Relaxed structures from a DFT study of interstitial Ir in SiC (P63mc)

They can include metastable forms and reference structures, such as a clean host or a free molecule. Learned potentials proposed many of the starting structures, and made any amorphous part.

A periodic cell (C200IrSi200, charge -1), relaxed in HSE06:
401
Lattice="15.3638 0 0 -7.6819 13.3055 0 0 0 20.1123" pbc="T T T"
Si 6.199 0.002 0.007
Si 9.218 0 0.002
Si -1.506 2.641 0.001
Si 10.764 2.662 -0.001
Si 9.226 5.327 -0.002
Si 3.101 5.368 0.007
Si -1.537 7.983 -0.001
Si 1.533 7.984 0.002
Si 4.608 7.983 0.002
Si 7.687 7.992 -0.001
Si -0.002 10.642 0.002
Si 3.06 10.637 0.005
Si 6.107 10.6 0.008
Si -6.148 10.682 0.001
Si 4.551 13.295 0.008
Si 7.365 13.123 0.059
Ir 1.313 0.758 1.096
C 4.646 2.683 1.88
C 7.693 2.665 1.885
C 10.751 2.66 1.887
C 13.796 2.676 1.887
C 1.598 2.795 1.929
C -3.076 5.327 1.885
C -0.007 5.338 1.886
C 6.154 5.33 1.885
C 9.221 5.324 1.886
C 3.086 5.356 1.894
C -4.607 7.979 1.885
C -1.538 7.982 1.886
C 1.532 7.984 1.89
C 4.602 7.976 1.889
C 7.679 7.981 1.887
C -3.063 10.631 1.886
C -0.002 10.641 1.89
C 3.057 10.636 1.894
C 6.102 10.6 1.897
C 9.215 10.61 1.887
C -4.463 13.293 1.929
C -1.5 13.301 1.894
C 1.526 13.303 1.889
C 4.549 13.291 1.897
C 7.482 13.19 2.095
Si 6.162 1.772 2.512
Si 9.218 1.772 2.514
Si 12.277 1.761 2.519
Si -1.541 4.445 2.513
Si 7.685 4.437 2.512
Si 10.755 4.434 2.512
Si 1.544 4.481 2.524
Si 4.615 4.451 2.512
Si -3.075 7.096 2.512
Si -0.007 7.1 2.515
Si 3.073 7.106 2.523
Si 6.144 7.098 2.514
Si 9.217 7.098 2.512
Si -4.603 9.749 2.513
Si 4.586 9.733 2.525
Si -1.536 9.75 2.515
Si 1.527 9.752 2.519
Si 7.663 9.752 2.519
Si -3.03 12.402 2.524
Si 0.008 12.415 2.523
Si 3.039 12.411 2.525
Si -0.073 1.821 2.581
Si 3.14 1.813 2.556
Si -6.141 12.332 2.581
Si 6.035 12.355 2.573
C -0.005 1.782 4.446
C 3.079 1.778 4.432
C 6.148 1.773 4.409
C 9.217 1.772 4.409
C 12.288 1.766 4.416
C -1.538 4.435 4.41
C 4.609 4.438 4.409
C 7.682 4.435 4.406
C 10.753 4.433 4.407
C 1.536 4.457 4.42
C -3.075 7.095 4.407
C -0.005 7.098 4.409
C 3.069 7.1 4.415
C 6.142 7.097 4.409
C 9.216 7.097 4.407
C 4.594 9.745 4.418
C -4.611 9.756 4.41
C -1.538 9.753 4.409
C 1.529 9.753 4.412
C 7.673 9.759 4.416
C -6.142 12.41 4.446
C -3.054 12.408 4.42
C 0.001 12.414 4.415
C 3.054 12.412 4.418
C 6.09 12.387 4.458
Si 1.537 2.674 5.027
Si 4.614 2.664 5.036
Si 7.682 2.661 5.028
Si 10.753 2.658 5.029
Si 13.819 2.663 5.043
Si -0.002 5.326 5.032
Si 3.072 5.327 5.034
Si 6.145 5.323 5.028
Si 9.217 5.322 5.026
Si 12.289 5.321 5.027
Si -1.539 7.982 5.028
Si 1.531 7.982 5.031
Si 4.603 7.979 5.035
Si 7.678 7.983 5.029
Si 10.753 7.983 5.027
Si -3.071 10.641 5.032
Si -0.004 10.641 5.031
Si 3.063 10.639 5.035
Si 9.215 10.636 5.043
Si -4.597 13.3 5.027
Si -1.533 13.303 5.034
Si 1.529 13.303 5.035
Si 7.657 13.291 5.016
Si 6.126 10.629 5.052
Si 4.586 13.297 5.052
C 3.075 -0.001 6.917
C 6.146 0.001 6.921
C 9.214 0.001 6.921
C 12.278 0.001 6.933
C 1.536 2.664 6.917
C 4.612 2.663 6.921
C 7.681 2.662 6.916
C 10.751 2.661 6.917
C 13.82 2.662 6.925
C -0.005 5.323 6.919
C 3.074 5.323 6.921
C 6.146 5.322 6.916
C 9.217 5.322 6.914
C 12.288 5.321 6.915
C -1.54 7.982 6.916
C 1.533 7.982 6.918
C 4.607 7.979 6.921
C 7.68 7.981 6.917
C 10.752 7.981 6.915
C -3.075 10.64 6.919
C -0.004 10.643 6.918
C 3.067 10.642 6.921
C 6.139 10.633 6.933
C 9.215 10.638 6.925
C 7.673 13.301 6.913
Si 1.532 0.885 7.535
Si 4.608 0.887 7.544
Si 7.68 0.888 7.546
Si 13.822 0.884 7.546
Si -0.002 3.547 7.544
Si 3.072 3.548 7.544
Si 6.146 3.549 7.545
Si 9.216 3.549 7.543
Si 12.286 3.549 7.547
Si -1.54 6.208 7.544
Si 1.534 6.207 7.544
Si 4.609 6.207 7.546
Si 7.681 6.208 7.543
Si 10.753 6.208 7.543
Si -3.076 8.868 7.544
Si -0.004 8.869 7.544
Si 3.07 8.867 7.546
Si 9.216 8.866 7.547
Si -4.611 11.531 7.544
Si -1.539 11.531 7.544
Si 1.532 11.531 7.546
Si 7.677 11.529 7.546
Si 10.747 0.889 7.552
Si 6.143 8.864 7.552
Si 4.604 11.529 7.55
C 1.534 0.886 9.429
C 4.609 0.888 9.435
C 7.681 0.889 9.436
C 10.75 0.889 9.441
C 13.824 0.887 9.436
C -0.002 3.548 9.435
C 3.073 3.548 9.435
C 6.147 3.549 9.436
C 9.217 3.549 9.436
C 12.287 3.549 9.438
C -1.54 6.209 9.435
C 1.535 6.208 9.435
C 4.61 6.208 9.436
C 7.682 6.208 9.436
C 10.753 6.209 9.435
C -3.075 8.868 9.435
C -0.003 8.869 9.435
C 3.071 8.868 9.437
C 6.145 8.866 9.441
C 9.217 8.867 9.438
C -4.611 11.53 9.435
C -1.538 11.531 9.435
C 1.534 11.531 9.437
C 4.606 11.53 9.44
C 7.68 11.529 9.436
Si 3.071 0 10.051
Si 6.145 0.001 10.053
Si 9.215 0.001 10.058
Si 12.288 0 10.056
Si 15.362 -0.001 10.052
Si 1.535 2.66 10.051
Si 4.61 2.662 10.054
Si 7.682 2.662 10.057
Si 10.752 2.662 10.059
Si 13.825 2.661 10.055
Si -0.003 5.322 10.053
Si 3.073 5.322 10.053
Si 6.146 5.322 10.057
Si 9.218 5.322 10.057
Si 12.289 5.322 10.057
Si -1.539 7.982 10.056
Si 1.534 7.982 10.055
Si 4.608 7.981 10.058
Si 7.681 7.981 10.059
Si 10.753 7.982 10.057
Si -3.075 10.643 10.053
Si -0.002 10.644 10.055
Si 3.07 10.643 10.056
Si 6.144 10.642 10.056
Si 9.217 10.643 10.055
C 3.073 0 11.934
C 6.148 0.001 11.936
C 9.217 0 11.941
C 12.289 0 11.939
C 15.362 0 11.935
C -1.538 2.662 11.939
C 1.536 2.662 11.934
C 4.611 2.663 11.937
C 7.683 2.662 11.941
C 10.754 2.662 11.943
C -3.074 5.323 11.942
C -0.003 5.324 11.936
C 3.074 5.324 11.936
C 6.147 5.323 11.941
C 9.218 5.323 11.943
C -4.61 7.982 11.942
C -1.538 7.983 11.94
C 1.535 7.983 11.939
C 4.608 7.983 11.941
C 7.682 7.982 11.943
C -6.146 10.643 11.939
C -3.073 10.642 11.936
C -0.001 10.644 11.939
C 3.07 10.643 11.94
C 6.144 10.643 11.939
Si -0.001 1.774 12.564
Si 3.074 1.775 12.562
Si 6.146 1.774 12.568
Si 9.218 1.774 12.571
Si 12.29 1.774 12.569
Si -1.537 4.435 12.569
Si 1.536 4.439 12.56
Si 4.61 4.436 12.568
Si 7.682 4.436 12.572
Si 10.755 4.435 12.572
Si -3.073 7.096 12.572
Si -0.001 7.097 12.568
Si 3.072 7.097 12.568
Si 6.145 7.097 12.571
Si 9.218 7.096 12.572
Si -4.61 9.758 12.569
Si -1.537 9.757 12.568
Si 1.535 9.757 12.569
Si 4.607 9.757 12.568
Si 7.681 9.757 12.569
Si -6.146 12.419 12.564
Si -3.069 12.417 12.56
Si 0 12.418 12.568
Si 3.071 12.417 12.568
Si 6.144 12.418 12.565
C 0 1.775 14.45
C 3.077 1.777 14.446
C 1.538 4.447 14.442
C -6.145 12.419 14.45
C -3.062 12.414 14.442
C 6.149 1.774 14.456
C 9.22 1.774 14.461
C 12.291 1.773 14.458
C -1.536 4.436 14.459
C 4.611 4.439 14.456
C 7.683 4.436 14.462
C 10.756 4.435 14.463
C -3.073 7.097 14.462
C -0.001 7.099 14.457
C 3.072 7.1 14.456
C 6.146 7.098 14.461
C 9.219 7.097 14.463
C -4.608 9.758 14.459
C -1.535 9.756 14.457
C 1.535 9.757 14.459
C 4.605 9.757 14.455
C 7.68 9.758 14.458
C 0.003 12.417 14.456
C 3.07 12.416 14.455
C 6.142 12.417 14.45
Si 15.361 -0.001 15.074
Si -1.534 2.659 15.078
Si 1.539 2.674 15.059
Si 4.611 2.662 15.076
Si 7.684 2.661 15.083
Si 10.757 2.66 15.084
Si -3.071 5.322 15.085
Si 0.003 5.325 15.077
Si 3.073 5.327 15.077
Si 6.146 5.324 15.083
Si 9.22 5.323 15.085
Si -4.609 7.985 15.085
Si -1.536 7.984 15.083
Si 1.536 7.984 15.082
Si 4.607 7.985 15.081
Si 7.682 7.986 15.084
Si -6.146 10.648 15.078
Si -3.069 10.646 15.077
Si 0 10.644 15.082
Si 3.07 10.643 15.081
Si 6.14 10.644 15.075
Si -4.597 13.301 15.059
Si -1.532 13.304 15.077
Si 1.537 13.303 15.081
Si 4.606 13.301 15.075
C 1.538 2.685 16.919
C -4.588 13.295 16.919
C 6.155 0 16.957
C -1.537 2.659 16.961
C 4.617 2.666 16.956
C 7.688 2.663 16.968
C 10.758 2.661 16.969
C -3.07 5.322 16.969
C 0.002 5.328 16.959
C 3.077 5.331 16.957
C 6.15 5.327 16.968
C 9.222 5.324 16.969
C -4.609 7.986 16.969
C -1.535 7.984 16.967
C 1.536 7.984 16.967
C 4.607 7.986 16.964
C 7.683 7.987 16.969
C -6.148 10.646 16.961
C -3.067 10.643 16.959
C 0 10.644 16.967
C 3.068 10.642 16.966
C 6.135 10.64 16.955
C 1.537 13.303 16.964
C 4.6 13.299 16.955
C 7.675 13.302 16.953
Si 1.559 0.901 17.545
Si 4.618 0.893 17.585
Si 7.687 0.887 17.596
Si 10.752 0.885 17.595
Si 13.817 0.879 17.578
Si 0.006 3.548 17.575
Si 9.224 3.55 17.599
Si 12.297 3.546 17.602
Si 3.082 3.554 17.585
Si 6.151 3.552 17.597
Si -1.533 6.21 17.596
Si 1.54 6.209 17.595
Si 4.611 6.214 17.596
Si 7.686 6.213 17.599
Si 10.758 6.212 17.599
Si -3.07 8.873 17.596
Si 0 8.871 17.598
Si 3.071 8.87 17.598
Si 6.142 8.87 17.595
Si 9.219 8.877 17.602
Si -4.606 11.537 17.575
Si -1.535 11.535 17.595
Si 1.535 11.531 17.598
Si 4.603 11.528 17.593
Si 7.67 11.527 17.578
C 1.908 1.102 19.259
C 4.73 0.908 19.472
C 7.713 0.892 19.486
C 10.732 0.889 19.487
C 13.731 0.878 19.458
C 12.308 3.543 19.493
C 0.007 3.565 19.464
C 3.151 3.642 19.472
C 6.173 3.564 19.486
C 9.232 3.555 19.489
C -1.534 6.213 19.488
C 1.542 6.216 19.489
C 4.629 6.234 19.486
C 7.695 6.219 19.489
C 10.761 6.213 19.489
C -3.068 8.87 19.488
C -0.001 8.87 19.491
C 3.069 8.868 19.491
C 6.135 8.85 19.487
C 9.222 8.888 19.493
C -4.591 11.529 19.464
C -1.528 11.533 19.489
C 1.532 11.53 19.491
C 4.591 11.521 19.49
C 7.625 11.453 19.458
Si 3.22 0.003 20.022
Si 1.612 2.788 20.022
Si 4.637 2.678 20.103
Si 7.698 2.666 20.109
Si -3.067 5.32 20.11
Si 0.002 5.328 20.11
Si 6.158 5.334 20.109
Si -4.609 7.99 20.11
Si -3.067 10.643 20.11

A periodic cell (C200IrSi200, charge -1), relaxed in HSE06:
401
Lattice="15.3638 0 0 -7.6819 13.3055 0 0 0 20.1123" pbc="T T T"
Si 6.16 0 0.007
Si 9.217 0.001 0
Si -1.512 2.637 0.008
Si 4.611 2.663 0
Si 7.685 2.662 0
Si 10.761 2.659 0.001
Si -3.071 5.318 0.001
Si -0.005 5.33 0.005
Si 3.079 5.336 0.007
Si 6.148 5.326 0
Si 9.22 5.324 0
Si -4.612 7.988 0.001
Si -1.538 7.983 0.002
Si 1.535 7.983 0.003
Si 4.609 7.983 0
Si 7.682 7.991 0.001
Si -3.069 10.637 0.005
Si -0.002 10.644 0.003
Si 3.068 10.642 0
Si -6.155 10.678 0.008
Ir 1.269 0.733 1.155
C 9.216 0.001 1.885
C 4.636 2.677 1.885
C 7.688 2.663 1.886
C 10.751 2.66 1.888
C 13.802 2.671 1.9
C -3.077 5.327 1.887
C -0.008 5.338 1.893
C 3.082 5.348 1.892
C 6.15 5.328 1.886
C 9.219 5.323 1.887
C -4.608 7.979 1.887
C -1.537 7.984 1.888
C 1.535 7.986 1.889
C 4.608 7.982 1.885
C 7.679 7.982 1.888
C -3.064 10.63 1.893
C 0.001 10.643 1.889
C 3.068 10.642 1.887
C 6.128 10.625 1.879
C 9.213 10.618 1.9
C -1.51 13.301 1.892
C 4.583 13.301 1.879
C 1.578 2.784 1.96
C -4.482 13.281 1.96
Si 6.158 1.771 2.517
Si 9.22 1.774 2.514
Si 12.283 1.766 2.524
Si -1.543 4.444 2.521
Si 4.612 4.449 2.517
Si 7.683 4.437 2.514
Si 10.755 4.434 2.515
Si 1.539 4.479 2.539
Si -3.074 7.096 2.515
Si -0.004 7.103 2.518
Si 3.078 7.107 2.519
Si 6.146 7.098 2.514
Si 9.217 7.098 2.515
Si -4.606 9.748 2.521
Si 4.604 9.749 2.514
Si -1.533 9.751 2.518
Si 1.535 9.757 2.516
Si 7.67 9.755 2.524
Si -3.034 12.4 2.539
Si 0.011 12.418 2.519
Si 3.062 12.42 2.514
C 7.595 13.256 2.483
Si 3.131 1.808 2.573
Si 6.076 12.379 2.569
Si -0.079 1.835 2.67
Si -6.133 12.321 2.67
C 6.15 1.775 4.413
C 9.22 1.775 4.409
C 12.296 1.771 4.422
C -1.539 4.446 4.417
C 4.612 4.44 4.413
C 7.684 4.437 4.408
C 10.755 4.436 4.409
C 1.545 4.471 4.432
C -3.072 7.097 4.409
C -0.001 7.103 4.411
C 3.076 7.104 4.412
C 6.147 7.098 4.409
C 9.219 7.098 4.409
C 4.603 9.748 4.409
C -4.602 9.751 4.417
C -1.532 9.755 4.411
C 1.536 9.758 4.409
C 7.681 9.764 4.422
C -3.038 12.409 4.432
C 0.008 12.418 4.412
C 3.061 12.419 4.409
C 0.005 1.848 4.519
C 3.081 1.779 4.45
C -6.079 12.387 4.519
C 6.074 12.378 4.467
Si 7.674 13.301 4.933
Si 6.16 -0.001 5.039
Si 9.218 0 5.03
Si 4.618 2.667 5.044
Si 7.685 2.663 5.029
Si 10.758 2.66 5.031
Si -3.074 5.326 5.031
Si 0.001 5.332 5.038
Si 3.079 5.336 5.039
Si 6.148 5.325 5.029
Si 9.219 5.323 5.028
Si -4.607 7.981 5.031
Si -1.536 7.984 5.03
Si 1.537 7.986 5.029
Si 4.609 7.984 5.03
Si 7.682 7.988 5.031
Si -3.065 10.641 5.038
Si 0.002 10.645 5.029
Si 3.073 10.645 5.027
Si -1.545 2.682 5.073
Si 1.55 2.697 5.063
Si -6.132 10.628 5.073
Si 6.129 10.634 5.056
Si -4.572 13.3 5.063
Si 4.591 13.298 5.056
C 3.09 0.006 6.943
C 6.153 0.004 6.925
C 9.219 0.003 6.918
C 12.28 0.005 6.936
C 15.361 -0.001 6.89
C 1.549 2.674 6.943
C 4.619 2.667 6.928
C 7.685 2.664 6.917
C 10.753 2.664 6.92
C 13.816 2.671 6.946
C -3.075 5.324 6.919
C -0.002 5.327 6.924
C 3.08 5.327 6.925
C 6.149 5.324 6.917
C 9.219 5.323 6.916
C -4.609 7.981 6.919
C -1.537 7.984 6.918
C 1.537 7.985 6.917
C 4.612 7.983 6.918
C 7.683 7.981 6.92
C -3.07 10.641 6.924
C 0.001 10.645 6.917
C 3.073 10.645 6.915
C 6.144 10.634 6.936
C 9.22 10.63 6.946
Si 1.53 0.884 7.533
Si 7.686 0.89 7.547
Si 13.835 0.883 7.538
Si 6.152 3.552 7.548
Si 9.219 3.551 7.544
Si -1.538 6.211 7.546
Si 1.538 6.211 7.545
Si 4.613 6.212 7.547
Si 7.684 6.21 7.544
Si 10.755 6.21 7.545
Si -3.073 8.869 7.546
Si 0 8.871 7.543
Si 3.075 8.871 7.542
Si -1.535 11.533 7.545
Si 1.537 11.534 7.542
Si 4.609 11.532 7.547
Si 7.681 11.541 7.538
Si 4.617 0.893 7.557
Si 10.752 0.892 7.552
Si 0.001 3.551 7.552
Si 3.081 3.553 7.557
Si 12.285 3.552 7.556
Si 6.148 8.867 7.552
Si 9.218 8.864 7.556
Si -4.607 11.532 7.552
C 1.536 0.887 9.431
C 4.615 0.892 9.444
C 7.684 0.891 9.437
C 10.751 0.892 9.441
C 13.827 0.888 9.434
C -0.001 3.552 9.44
C 3.079 3.552 9.444
C 6.15 3.551 9.439
C 9.218 3.551 9.437
C 12.285 3.552 9.444
C -1.539 6.211 9.437
C 1.537 6.211 9.437
C 4.613 6.21 9.437
C 7.683 6.209 9.437
C 10.754 6.209 9.437
C -3.073 8.868 9.437
C 0 8.871 9.435
C 3.073 8.87 9.435
C 6.147 8.866 9.441
C 9.218 8.864 9.444
C -4.607 11.53 9.44
C -1.535 11.533 9.437
C 1.536 11.533 9.435
C 4.607 11.531 9.437
C 7.682 11.532 9.434
Si 0 0.001 10.048
Si 3.073 0.002 10.05
Si 12.29 0.002 10.05
Si 1.538 2.661 10.05
Si 6.146 10.643 10.05
Si 6.149 0.002 10.056
Si 9.218 0.002 10.056
Si 4.614 2.665 10.059
Si 7.684 2.663 10.058
Si 10.751 2.664 10.06
Si 13.825 2.662 10.051
Si -3.075 5.324 10.059
Si -0.001 5.324 10.054
Si 3.076 5.325 10.056
Si 6.148 5.324 10.058
Si 9.218 5.323 10.058
Si -4.609 7.981 10.059
Si -1.537 7.983 10.056
Si 1.537 7.984 10.054
Si 4.61 7.983 10.056
Si 7.682 7.98 10.06
Si -3.072 10.643 10.054
Si 0 10.645 10.054
Si 3.072 10.645 10.053
Si 9.217 10.643 10.051
C 3.075 0 11.933
C 6.149 0.001 11.939
C 9.216 0.001 11.94
C 12.286 0.001 11.934
C 15.362 0 11.931
C 1.537 2.664 11.933
C 4.613 2.664 11.941
C 7.683 2.662 11.943
C 10.751 2.663 11.944
C 13.824 2.663 11.935
C -3.075 5.324 11.943
C -0.002 5.326 11.937
C 3.075 5.326 11.939
C 6.146 5.323 11.943
C 9.218 5.323 11.944
C -4.609 7.981 11.943
C -1.537 7.983 11.942
C 1.535 7.984 11.94
C 4.608 7.982 11.94
C 7.681 7.981 11.944
C -3.071 10.642 11.937
C -0.001 10.644 11.94
C 3.069 10.643 11.936
C 6.143 10.641 11.934
C 9.218 10.641 11.935
Si -0.002 1.775 12.554
Si 3.074 1.776 12.558
Si 6.147 1.774 12.569
Si 9.217 1.774 12.571
Si 12.289 1.775 12.563
Si -1.537 4.438 12.564
Si 1.536 4.441 12.558
Si 4.609 4.437 12.569
Si 7.682 4.436 12.573
Si 10.754 4.436 12.572
Si -3.073 7.097 12.573
Si -0.001 7.098 12.568
Si 3.071 7.098 12.569
Si 6.144 7.096 12.571
Si 9.218 7.096 12.572
Si -4.608 9.756 12.564
Si -1.536 9.757 12.568
Si 1.534 9.757 12.568
Si 4.605 9.756 12.562
Si 7.681 9.756 12.563
Si -6.146 12.417 12.554
Si -3.069 12.416 12.558
Si 0 12.418 12.569
Si 3.069 12.417 12.562
Si 6.141 12.416 12.552
C -0.003 1.776 14.439
C 3.074 1.776 14.443
C 1.535 4.447 14.441
C 4.6 9.753 14.449
C -6.146 12.416 14.439
C -3.064 12.413 14.441
C 3.063 12.414 14.449
C 6.134 12.412 14.435
C 6.147 1.773 14.459
C 9.217 1.773 14.462
C 12.287 1.774 14.452
C -1.538 4.44 14.453
C 4.608 4.437 14.459
C 7.681 4.435 14.464
C 10.754 4.436 14.463
C -3.074 7.096 14.464
C -0.002 7.099 14.458
C 3.07 7.098 14.458
C 6.144 7.097 14.462
C 9.218 7.096 14.463
C -4.606 9.755 14.453
C -1.536 9.755 14.458
C 1.532 9.756 14.459
C 7.679 9.755 14.452
C -0.001 12.416 14.458
Si 1.535 2.674 15.047
Si -4.599 13.299 15.047
Si 7.671 13.3 15.041
Si -1.538 2.665 15.062
Si 4.608 2.661 15.075
Si 7.681 2.661 15.084
Si 10.754 2.661 15.082
Si -3.073 5.322 15.084
Si -0.001 5.326 15.075
Si 3.07 5.325 15.077
Si 6.144 5.323 15.084
Si 9.217 5.322 15.086
Si -4.61 7.984 15.084
Si -1.537 7.984 15.084
Si 1.534 7.983 15.082
Si 4.605 7.983 15.08
Si 7.681 7.984 15.082
Si -6.143 10.642 15.062
Si -3.071 10.643 15.075
Si -0.002 10.643 15.082
Si 3.067 10.642 15.077
Si 6.134 10.639 15.059
Si -1.536 13.303 15.077
Si 1.533 13.303 15.08
Si 4.598 13.299 15.059
C -1.541 2.67 16.941
C 1.534 2.682 16.912
C -6.141 10.637 16.941
C 6.126 10.632 16.934
C -4.593 13.294 16.912
C 4.589 13.296 16.934
C 7.665 13.296 16.913
C 4.61 2.662 16.957
C 7.682 2.661 16.969
C 10.754 2.661 16.968
C -3.074 5.322 16.97
C -0.002 5.326 16.96
C 3.071 5.325 16.961
C 6.145 5.323 16.969
C 9.218 5.323 16.97
C -4.61 7.984 16.97
C -1.538 7.983 16.969
C 1.533 7.982 16.968
C 4.604 7.981 16.965
C 7.681 7.984 16.968
C -3.071 10.642 16.96
C -0.003 10.643 16.968
C 3.066 10.641 16.962
C -1.535 13.304 16.961
C 1.532 13.303 16.965
Si 1.551 0.896 17.485
Si 13.795 0.893 17.529
Si 7.671 11.501 17.529
Si 4.609 0.888 17.581
Si 7.68 0.886 17.597
Si 10.748 0.885 17.592
Si -0.001 3.548 17.576
Si 3.072 3.548 17.581
Si 6.144 3.548 17.598
Si 9.219 3.548 17.6
Si 12.292 3.547 17.601
Si -1.537 6.209 17.599
Si 1.534 6.208 17.597
Si 4.606 6.209 17.597
Si 7.681 6.211 17.6
Si 10.754 6.21 17.601
Si -3.073 8.871 17.599
Si -0.002 8.87 17.6
Si 3.069 8.869 17.597
Si 6.14 8.867 17.592
Si 9.218 8.873 17.601
Si -4.61 11.531 17.576
Si -1.539 11.532 17.597
Si 1.532 11.53 17.597
Si 4.602 11.528 17.583
C 1.64 0.947 19.253
C 13.761 0.889 19.406
C 7.65 11.474 19.406
C 4.645 0.896 19.474
C 7.688 0.888 19.488
C 10.746 0.885 19.484
C 9.223 3.549 19.491
C 12.304 3.541 19.495
C -0.012 3.568 19.469
C 3.098 3.576 19.474
C 6.15 3.551 19.489
C -1.539 6.213 19.49
C 1.535 6.211 19.491
C 4.612 6.216 19.488
C 7.685 6.214 19.491
C 10.755 6.21 19.491
C -3.071 8.867 19.49
C -0.002 8.87 19.492
C 3.07 8.869 19.489
C 6.139 8.865 19.484
C 9.218 8.886 19.495
C -4.599 11.512 19.469
C -1.536 11.531 19.491
C 1.533 11.531 19.489
C 4.599 11.526 19.478
Si 7.631 13.277 19.751
Si 1.543 2.748 20.067
Si 6.13 10.636 20.106
Si -4.531 13.269 20.067
Si 4.593 13.297 20.106
